Relaxed structures from a DFT study of F on O's site in amorphous In-Ga-Zn oxide (In:Ga:Zn = 1:4:1)

They can include metastable forms and reference structures, such as a clean host or a free molecule. Learned potentials proposed many of the starting structures, and made any amorphous part.

A periodic cell (FGa48In12O101Zn12, charge +1), relaxed in r2SCAN:
174
Lattice="12.8658 0 0 0 12.8658 0 0 0 12.8658" pbc="T T T"
O 10.289 1.632 0.13
O 12.53 3.572 0.398
Ga 9.745 6.696 0.395
O 7.369 1.86 0.481
O 9.036 11.662 0.455
Ga 8.782 0.667 0.647
O 1.737 6.888 0.566
In 6.578 7.084 0.575
Zn 8.022 9.904 0.633
O 4.252 0.451 0.73
Ga 7.927 3.834 0.724
Ga 4.239 11.302 0.732
Zn 4.644 4.509 0.772
O 9.595 4.763 0.789
O 11.528 7.004 0.8
O 0.203 9.284 0.872
O 2.314 11.631 1.047
Zn 12.176 5.253 1.175
Ga 5.702 1.512 1.321
Ga 11.531 2.297 1.326
In 2.009 0.862 1.446
O 6.456 8.993 1.407
O 6.67 5.156 1.482
O 12.768 1.021 1.818
O 3.094 4.545 1.957
Ga 1.972 5.961 2.12
O 9.168 6.865 2.238
F 9.242 9.832 2.246
O 5.325 3.038 2.276
Ga 9.876 11.592 2.442
O 9.317 0.506 2.46
Ga 12.521 9.59 2.539
O 4.433 10.732 2.528
O 11.724 11.318 2.501
O 8.114 3.338 2.636
O 6.374 0.474 2.767
O 0.364 5.408 2.787
O 10.986 3.16 2.875
O 2.468 2.083 3.038
In 9.523 4.868 2.997
Ga 5.663 9.394 2.982
Zn 2.552 10.909 3.003
O 2.913 7.245 3.114
Ga 12.739 12.68 3.213
Ga 3.782 3.382 3.308
Ga 6.517 4.296 3.305
O 1.22 9.688 3.503
Ga 9.907 7.768 3.61
O 1.667 12.571 3.574
O 11.34 8.84 3.721
O 5.674 7.736 3.84
In 8.052 1.513 3.855
O 4.842 4.822 4.061
Ga 4.284 6.516 4.11
O 6.535 10.628 4.098
Ga 5.705 12.296 4.122
O 7.615 5.543 4.3
Ga 2.043 8.291 4.447
O 9.497 11.439 4.353
Ga 11.279 2.261 4.476
O 10.54 6.045 4.457
O 8.43 8.535 4.498
O 11.784 0.468 4.615
Ga 2.763 0.968 4.558
O 4.191 2.186 4.8
In 12.793 5.481 4.837
O 6.888 3.065 4.915
O 0.473 7.493 4.88
Ga 8.15 10.32 4.915
O 4.018 12.341 4.933
Ga 7.199 7.221 5.018
O 9.615 2.041 5.223
O 3.343 9.396 5.223
O 12.438 3.364 5.333
O 6.756 0.403 5.426
Ga 12.118 8.827 5.523
Ga 10.892 11.909 5.527
O 3.418 6.891 5.695
Ga 5.698 1.982 5.795
O 12.188 10.673 5.787
O 1.74 4.847 5.88
O 1.853 1.531 6.143
Zn 7.699 4.459 6.051
Ga 3.509 11.025 6.169
Ga 1.079 3.223 6.396
Ga 10.195 6.071 6.385
O 10.664 8.116 6.44
O 6.138 7.659 6.497
Ga 4.418 8.354 6.525
O 8.478 6.773 6.571
O 1.784 11.551 6.601
O 8.072 10.601 6.728
O 9.458 4.325 6.843
O 11.957 5.815 6.865
Zn 8.016 12.68 7.041
Ga 9.707 2.51 7.052
O 0.483 8.698 7.077
O 4.845 10.15 7.091
O 10.162 12.536 7.063
Ga 2.64 5.993 7.196
Zn 9.136 8.873 7.207
O 6.453 5.067 7.41
Ga 1.898 0.314 7.529
O 5.269 2.314 7.536
Ga 0.576 10.453 7.547
O 8.288 1.62 7.798
Ga 7.172 6.772 7.917
Ga 12.676 7.184 7.881
O 11.223 1.998 7.966
O 3.444 4.503 8.024
O 3.71 7.577 8.054
O 3.585 12.635 8.163
O 0.913 3.27 8.254
Ga 5.232 4.073 8.267
In 6.495 10.379 8.333
Ga 11.391 12.819 8.416
O 1.343 6.361 8.524
O 7.726 8.624 8.531
O 6.557 12.519 8.479
O 0.46 0.36 8.638
O 12.015 10.939 8.609
Ga 5.074 0.927 8.848
Ga 12.082 3.229 9.012
O 1.999 10.139 8.959
Ga 2.494 3.49 9.249
O 11.619 7.709 9.316
Ga 3.029 8.632 9.371
Ga 8.014 1.473 9.615
O 11.103 4.672 9.579
O 7.827 6.319 9.593
Ga 3.291 11.447 9.629
O 3.474 2.01 9.651
O 6.313 2.097 9.94
O 4.39 9.932 9.867
O 5.209 4.674 10.048
O 10.844 0.092 10.198
O 9.207 2.744 10.204
In 8.934 4.763 10.342
In 11.899 9.701 10.298
Ga 11.489 6.258 10.443
O 6.956 10.361 10.446
Zn 1.651 6.159 10.479
O 4.887 12.722 10.507
In 8.297 8.258 10.589
In 0.362 0.198 10.75
O 12.5 2.318 10.665
O 3.17 7.355 10.725
Zn 4.955 6.416 10.816
O 9.859 9.77 10.775
O 1.934 4.205 10.851
O 8.143 0.131 10.98
Ga 6.55 12.078 11.026
O 2.332 12.184 11.036
Zn 10.586 1.814 11.116
Ga 5.981 3.423 11.163
Zn 9.665 11.636 11.171
O 9.879 6.416 11.335
O 6.127 7.951 11.348
O 0.695 8.773 11.256
O 0.04 6.106 11.544
Ga 5.354 9.638 11.463
In 3.637 1.212 11.596
O 12.538 11.364 11.634
O 7.445 4.303 11.845
Ga 0.78 3.229 11.876
O 1.678 1.634 12.352
In 1.407 10.466 12.391
O 4.827 2.844 12.465
O 3.69 9.66 12.594
O 5.854 11.174 12.592
Ga 0.178 7.668 12.738
Zn 3.306 7.721 12.731
O 8.426 8.018 12.757
O 4.689 6.307 12.861

A periodic cell (FGa48In12O101Zn12, charge +1), relaxed in HSE06:
174
Lattice="12.8658 0 0 0 12.8658 0 0 0 12.8658" pbc="T T T"
O 10.302 1.619 0.142
O 12.529 3.574 0.383
Ga 9.753 6.685 0.4
O 7.38 1.862 0.501
O 9.037 11.675 0.472
O 1.732 6.915 0.599
In 6.572 7.09 0.562
Zn 8.046 9.882 0.638
O 4.275 0.446 0.718
Ga 8.791 0.676 0.675
Ga 7.916 3.842 0.73
Ga 4.244 11.297 0.714
Zn 4.64 4.511 0.769
O 9.579 4.761 0.801
O 11.535 6.997 0.795
O 0.185 9.303 0.876
O 2.317 11.646 1.025
Zn 12.214 5.259 1.177
Ga 5.71 1.509 1.328
Ga 11.542 2.304 1.325
In 2.017 0.864 1.439
O 6.476 8.98 1.415
O 6.671 5.171 1.477
O 12.782 1.033 1.819
O 3.094 4.542 1.959
Ga 1.983 5.961 2.133
O 9.194 6.866 2.244
F 9.265 9.838 2.24
O 5.336 3.043 2.268
Ga 9.877 11.602 2.446
O 9.302 0.507 2.484
Ga 12.51 9.602 2.545
O 4.423 10.703 2.499
O 11.723 11.331 2.513
O 8.112 3.357 2.648
O 6.374 0.493 2.788
O 0.378 5.41 2.803
O 10.981 3.156 2.872
O 2.504 2.062 3.022
In 9.524 4.874 2.988
Ga 5.666 9.397 2.975
Zn 2.545 10.915 2.968
O 2.913 7.231 3.142
Ga 12.745 12.695 3.209
Ga 3.797 3.376 3.298
Ga 6.52 4.313 3.302
O 1.224 9.685 3.482
Ga 9.913 7.759 3.63
O 1.668 12.572 3.566
O 11.349 8.828 3.724
In 8.047 1.539 3.861
O 5.665 7.753 3.856
O 4.843 4.826 4.04
Ga 4.291 6.519 4.131
O 6.537 10.64 4.085
Ga 5.721 12.311 4.14
O 7.603 5.558 4.301
Ga 2.032 8.299 4.432
O 9.503 11.426 4.35
Ga 2.775 0.961 4.548
Ga 11.273 2.265 4.475
O 10.536 6.034 4.454
O 8.429 8.537 4.499
O 11.78 0.472 4.606
O 4.193 2.184 4.8
In 12.803 5.486 4.847
O 6.885 3.074 4.918
O 0.481 7.497 4.9
Ga 8.147 10.322 4.906
O 4.023 12.326 4.924
Ga 7.193 7.231 5.023
O 9.615 2.04 5.225
O 3.332 9.365 5.238
O 12.438 3.364 5.325
O 6.757 0.423 5.432
Ga 12.112 8.825 5.535
Ga 10.897 11.907 5.516
O 3.45 6.858 5.723
Ga 5.696 1.998 5.798
O 12.185 10.67 5.793
O 1.73 4.837 5.891
O 1.851 1.521 6.122
Zn 7.692 4.477 6.051
Ga 3.507 11 6.149
Ga 1.073 3.21 6.388
Ga 10.191 6.066 6.375
O 10.649 8.115 6.423
O 6.141 7.655 6.508
Ga 4.416 8.336 6.54
O 8.478 6.77 6.568
O 1.792 11.527 6.603
O 8.061 10.597 6.716
O 9.456 4.324 6.831
O 11.949 5.825 6.853
O 10.162 12.525 7.049
Zn 8.004 12.687 7.049
Ga 9.705 2.515 7.053
O 0.454 8.697 7.096
O 4.838 10.141 7.087
Ga 2.636 5.981 7.2
Zn 9.125 8.872 7.2
O 6.46 5.072 7.43
Ga 1.888 0.3 7.501
O 5.275 2.324 7.539
Ga 0.573 10.446 7.56
O 8.305 1.614 7.817
Ga 7.189 6.769 7.923
Ga 12.67 7.174 7.888
O 11.215 1.999 7.97
O 3.446 4.505 8.037
O 3.685 7.589 8.063
O 0.919 3.236 8.246
O 3.561 12.657 8.176
Ga 5.232 4.079 8.274
In 6.492 10.378 8.311
Ga 11.373 12.811 8.403
O 1.333 6.343 8.515
O 7.718 8.624 8.529
O 6.531 12.508 8.467
O 0.442 0.339 8.598
O 12.013 10.93 8.623
Ga 5.066 0.934 8.849
Ga 12.094 3.207 9.019
O 1.988 10.147 8.966
Ga 2.491 3.48 9.243
O 11.627 7.691 9.33
Ga 3.024 8.649 9.376
Ga 8.022 1.489 9.629
O 11.134 4.651 9.601
O 7.875 6.329 9.591
Ga 3.274 11.464 9.629
O 3.499 2.031 9.667
O 6.318 2.097 9.94
O 4.365 9.948 9.871
O 5.228 4.686 10.048
O 10.837 0.089 10.183
O 9.213 2.753 10.225
In 11.881 9.689 10.299
In 8.944 4.766 10.368
O 6.934 10.359 10.413
Zn 1.649 6.153 10.467
Ga 11.502 6.24 10.457
O 4.875 12.731 10.505
In 8.28 8.266 10.582
In 0.344 0.165 10.695
O 12.522 2.275 10.668
O 3.157 7.364 10.724
O 1.908 4.196 10.831
Zn 4.937 6.422 10.823
O 9.847 9.763 10.776
O 8.129 0.119 10.955
Ga 6.538 12.073 10.992
O 2.306 12.207 11.023
Zn 10.591 1.803 11.124
Ga 5.984 3.425 11.155
Zn 9.658 11.638 11.168
O 6.122 7.961 11.345
O 0.673 8.799 11.273
O 9.902 6.381 11.355
Ga 5.341 9.642 11.449
In 3.648 1.224 11.6
O 0.056 6.131 11.553
O 12.524 11.368 11.621
O 7.448 4.291 11.845
Ga 0.791 3.205 11.878
O 1.732 1.668 12.385
In 1.375 10.486 12.397
O 4.837 2.852 12.459
O 3.682 9.667 12.584
O 5.848 11.165 12.563
Ga 0.179 7.683 12.748
Zn 3.295 7.729 12.727
O 8.424 7.991 12.742
O 4.69 6.318 12.863

A periodic cell (FGa48In12O101Zn12, charge -1), relaxed in r2SCAN:
174
Lattice="12.8658 0 0 0 12.8658 0 0 0 12.8658" pbc="T T T"
O 10.281 1.577 0.1
O 4.736 6.414 0.128
O 12.552 3.492 0.436
Ga 9.758 6.542 0.361
O 7.368 1.922 0.501
O 1.743 6.873 0.626
Ga 8.756 0.698 0.702
In 6.636 7.154 0.703
O 4.174 0.506 0.814
Ga 7.953 3.846 0.779
Zn 4.713 4.567 0.827
Ga 4.113 11.327 0.772
O 9.66 4.663 0.889
O 11.527 6.85 0.882
O 0.172 9.212 0.959
O 2.23 11.649 1.095
Zn 8.11 10.432 1.196
Ga 5.686 1.548 1.321
Ga 11.507 2.22 1.322
Zn 12.135 5.106 1.334
F 9.957 9.158 1.425
In 1.978 0.897 1.468
O 6.659 5.138 1.522
O 6.69 9.113 1.522
O 12.744 0.94 1.82
O 3.119 4.519 1.938
Ga 1.978 5.915 2.154
O 9.047 6.763 2.233
O 5.334 3.029 2.335
O 9.358 0.565 2.471
O 4.361 10.666 2.527
Ga 12.412 9.599 2.581
O 6.378 0.45 2.722
O 8.119 3.351 2.699
O 11.612 11.305 2.663
Ga 9.68 11.547 2.662
O 11.051 3.118 2.867
O 0.431 5.277 2.852
Ga 9.663 8.231 3.031
Ga 5.668 9.42 3.001
Zn 2.492 10.891 3.041
O 2.406 2.112 3.086
In 9.535 4.875 3.108
O 2.877 7.215 3.17
Ga 3.772 3.374 3.32
Ga 12.706 12.641 3.253
Ga 6.513 4.295 3.353
O 1.136 9.699 3.546
O 1.643 12.568 3.619
O 11.229 8.784 3.74
O 5.679 7.713 3.764
In 8.07 1.543 3.881
O 4.817 4.823 4.082
Ga 4.284 6.529 4.147
Ga 5.685 12.352 4.121
O 6.408 10.645 4.222
O 8.355 8.657 4.334
O 7.602 5.538 4.351
Ga 1.963 8.282 4.449
Ga 11.335 2.256 4.476
Ga 2.756 0.958 4.57
O 10.653 5.705 4.594
O 9.41 11.528 4.554
O 11.802 0.452 4.691
O 4.22 2.133 4.764
O 0.396 7.454 4.815
In 12.785 5.415 4.887
O 3.998 12.327 4.942
O 6.882 3.089 4.969
Ga 7.255 7.248 4.981
Ga 8.046 10.367 5.008
O 9.661 2.13 5.209
O 3.305 9.35 5.205
O 6.785 0.434 5.367
O 12.512 3.291 5.385
Ga 12.009 8.728 5.513
Ga 10.898 11.91 5.616
Ga 5.702 1.979 5.824
O 3.439 6.867 5.751
O 12.134 10.599 5.818
O 1.79 4.821 5.936
Zn 7.68 4.476 6.123
Ga 3.481 10.974 6.127
O 1.904 1.494 6.183
Ga 1.15 3.191 6.431
Ga 10.21 6.072 6.399
O 6.14 7.653 6.428
Ga 4.424 8.331 6.544
O 8.463 6.823 6.555
O 10.634 8.094 6.568
O 1.772 11.506 6.64
O 8.042 10.584 6.813
O 11.991 5.813 6.916
Ga 9.753 2.573 7.035
O 9.418 4.38 6.992
O 0.496 8.639 7.012
Zn 8.003 12.697 7.043
O 4.775 10.12 7.109
O 10.159 12.531 7.15
Ga 2.739 5.924 7.25
Zn 9.079 8.867 7.289
O 5.164 2.252 7.521
O 6.446 5.058 7.511
Ga 0.498 10.389 7.486
Ga 1.892 0.279 7.557
O 8.238 1.714 7.616
Ga 7.143 6.79 7.921
Ga 12.741 7.155 7.909
O 11.247 1.985 7.954
O 3.55 4.457 8.09
O 3.834 7.534 8.117
O 6.371 12.534 8.174
O 0.981 3.218 8.284
O 3.527 12.585 8.274
In 6.399 10.455 8.406
Ga 5.358 3.958 8.462
Ga 11.432 12.818 8.457
O 1.444 6.385 8.562
O 7.578 8.651 8.561
O 12.018 10.913 8.622
O 0.483 0.34 8.693
Ga 5.048 0.869 8.845
Ga 12.133 3.193 9.009
O 1.904 10.005 8.986
Ga 2.556 3.469 9.28
Ga 7.972 1.696 9.423
O 11.719 7.681 9.36
Ga 3.035 8.559 9.381
O 11.212 4.668 9.497
O 7.88 6.386 9.594
Ga 3.097 11.335 9.597
O 3.523 1.99 9.687
O 6.37 2.578 9.697
O 4.342 9.97 9.864
O 9.277 2.806 10.085
O 10.953 0.078 10.243
O 5.147 4.794 10.196
In 8.975 4.809 10.294
In 11.891 9.677 10.331
O 8.159 0.184 10.405
Ga 11.615 6.188 10.441
Zn 1.713 6.118 10.536
O 6.92 10.469 10.503
O 5.254 0.18 10.642
In 8.163 8.355 10.64
O 12.5 2.312 10.682
O 9.814 9.799 10.653
In 0.411 0.211 10.829
O 3.16 7.373 10.796
O 1.983 4.166 10.881
Zn 4.986 6.524 10.909
Zn 9.524 11.678 10.861
Zn 10.536 1.794 11.08
O 2.429 12.201 11.059
Ga 6.016 3.546 11.239
O 0.607 8.693 11.349
Ga 6.783 12.163 11.333
O 10.057 6.229 11.363
O 6.052 8.085 11.392
Ga 5.294 9.758 11.474
In 3.695 1.194 11.623
O 0.119 6.007 11.598
O 12.629 11.325 11.632
Ga 0.775 3.234 11.883
O 7.545 4.321 11.878
O 1.683 1.616 12.341
O 4.89 2.861 12.515
In 1.381 10.359 12.482
O 8.381 7.645 12.623
O 3.55 9.671 12.621
O 5.645 11.215 12.621
O 8.293 11.975 12.701
Ga 0.138 7.572 12.824
Zn 3.296 7.737 12.808

A periodic cell (FGa48In12O101Zn12, charge -1), relaxed in HSE06:
174
Lattice="12.8658 0 0 0 12.8658 0 0 0 12.8658" pbc="T T T"
O 10.287 1.562 0.108
O 4.738 6.429 0.127
O 12.547 3.491 0.417
Ga 9.762 6.532 0.372
O 7.368 1.933 0.521
Ga 8.75 0.705 0.709
O 1.739 6.903 0.66
In 6.635 7.156 0.684
O 4.189 0.502 0.797
Ga 7.938 3.855 0.789
Zn 4.709 4.575 0.831
Ga 4.111 11.317 0.756
O 9.641 4.66 0.904
O 11.532 6.841 0.879
O 0.154 9.225 0.965
O 2.233 11.661 1.08
Zn 8.094 10.443 1.195
Ga 5.685 1.549 1.327
Ga 11.514 2.222 1.316
Zn 12.164 5.106 1.334
F 9.939 9.158 1.436
In 1.986 0.896 1.453
O 6.655 5.154 1.525
O 6.688 9.095 1.524
O 12.758 0.95 1.814
O 3.117 4.523 1.943
Ga 1.986 5.921 2.167
O 9.07 6.764 2.242
O 5.339 3.036 2.329
O 9.331 0.569 2.481
O 4.348 10.632 2.5
Ga 12.407 9.611 2.589
O 6.368 0.468 2.738
O 8.114 3.37 2.714
O 11.615 11.316 2.668
Ga 9.68 11.558 2.665
O 11.049 3.107 2.86
O 0.441 5.282 2.863
Ga 9.662 8.237 3.041
Ga 5.668 9.418 2.997
Zn 2.486 10.9 3.017
O 2.441 2.088 3.063
In 9.533 4.88 3.104
O 2.876 7.202 3.201
Ga 12.71 12.656 3.244
Ga 3.782 3.369 3.311
Ga 6.512 4.31 3.355
O 1.143 9.696 3.53
O 1.641 12.569 3.615
O 11.232 8.784 3.742
O 5.667 7.73 3.794
In 8.062 1.565 3.882
O 4.814 4.825 4.066
Ga 5.696 12.364 4.135
Ga 4.288 6.529 4.169
O 6.414 10.658 4.2
O 8.35 8.659 4.335
O 7.59 5.553 4.354
Ga 1.952 8.29 4.44
Ga 11.328 2.258 4.473
Ga 2.763 0.95 4.559
O 10.656 5.685 4.587
O 9.423 11.514 4.554
O 11.801 0.455 4.679
O 4.218 2.131 4.766
O 0.399 7.458 4.832
In 12.785 5.418 4.891
O 3.999 12.31 4.931
O 6.877 3.097 4.971
Ga 7.248 7.257 4.992
Ga 8.046 10.372 4.995
O 9.659 2.117 5.21
O 3.289 9.321 5.234
O 6.786 0.451 5.369
O 12.51 3.288 5.374
Ga 12.005 8.726 5.524
Ga 10.908 11.909 5.607
Ga 5.698 1.992 5.824
O 3.473 6.834 5.781
O 12.137 10.595 5.825
O 1.777 4.811 5.941
Zn 7.674 4.489 6.125
Ga 3.482 10.955 6.118
O 1.899 1.483 6.163
Ga 1.141 3.179 6.42
Ga 10.208 6.066 6.385
O 6.147 7.652 6.449
O 8.466 6.82 6.553
O 10.624 8.09 6.558
Ga 4.425 8.315 6.564
O 1.781 11.487 6.646
O 8.035 10.578 6.799
O 11.983 5.819 6.904
Ga 9.757 2.574 7.031
O 9.422 4.375 6.968
O 0.474 8.634 7.03
O 4.777 10.113 7.107
O 10.172 12.52 7.142
Zn 7.999 12.705 7.051
Ga 2.732 5.907 7.252
Zn 9.073 8.867 7.284
Ga 1.884 0.269 7.534
O 5.182 2.255 7.526
O 6.458 5.062 7.531
Ga 0.496 10.381 7.495
O 8.259 1.71 7.637
Ga 7.164 6.786 7.929
Ga 12.732 7.143 7.915
O 11.241 1.985 7.961
O 3.554 4.455 8.097
O 3.81 7.546 8.13
O 6.359 12.523 8.166
O 0.989 3.184 8.272
O 3.513 12.602 8.276
In 6.406 10.453 8.386
Ga 5.363 3.961 8.47
Ga 11.425 12.805 8.456
O 1.431 6.358 8.55
O 7.581 8.653 8.567
O 12.018 10.9 8.633
O 0.474 0.32 8.669
Ga 5.045 0.866 8.839
Ga 12.147 3.175 9.011
O 1.902 10.014 8.993
Ga 2.556 3.457 9.27
Ga 7.982 1.713 9.438
O 11.726 7.664 9.375
Ga 3.036 8.579 9.39
O 11.247 4.651 9.511
O 7.928 6.394 9.591
Ga 3.088 11.349 9.592
O 3.548 2.006 9.694
O 6.384 2.597 9.698
O 4.327 9.985 9.865
O 9.278 2.818 10.116
O 10.947 0.069 10.235
O 5.16 4.807 10.195
In 8.974 4.811 10.332
In 11.88 9.669 10.332
O 8.152 0.184 10.392
Zn 1.709 6.112 10.517
Ga 11.627 6.17 10.453
O 6.909 10.476 10.48
O 5.26 0.196 10.639
In 8.159 8.357 10.636
O 12.52 2.278 10.68
O 9.809 9.79 10.656
In 0.418 0.198 10.796
O 3.146 7.382 10.794
O 1.96 4.156 10.858
Zn 4.967 6.534 10.912
Zn 9.517 11.677 10.868
O 2.426 12.238 11.036
Zn 10.544 1.782 11.084
Ga 6.013 3.553 11.236
Ga 6.778 12.165 11.315
O 10.082 6.187 11.388
O 6.053 8.096 11.382
O 0.582 8.713 11.366
Ga 5.294 9.765 11.454
In 3.707 1.204 11.619
O 0.135 6.029 11.606
O 12.641 11.334 11.617
Ga 0.784 3.212 11.881
O 7.535 4.321 11.887
O 1.715 1.63 12.353
O 4.892 2.872 12.51
In 1.357 10.362 12.497
O 8.377 7.608 12.602
O 3.524 9.685 12.605
O 5.639 11.206 12.604
O 8.277 11.993 12.696
Ga 0.136 7.579 12.833
Zn 3.287 7.746 12.801
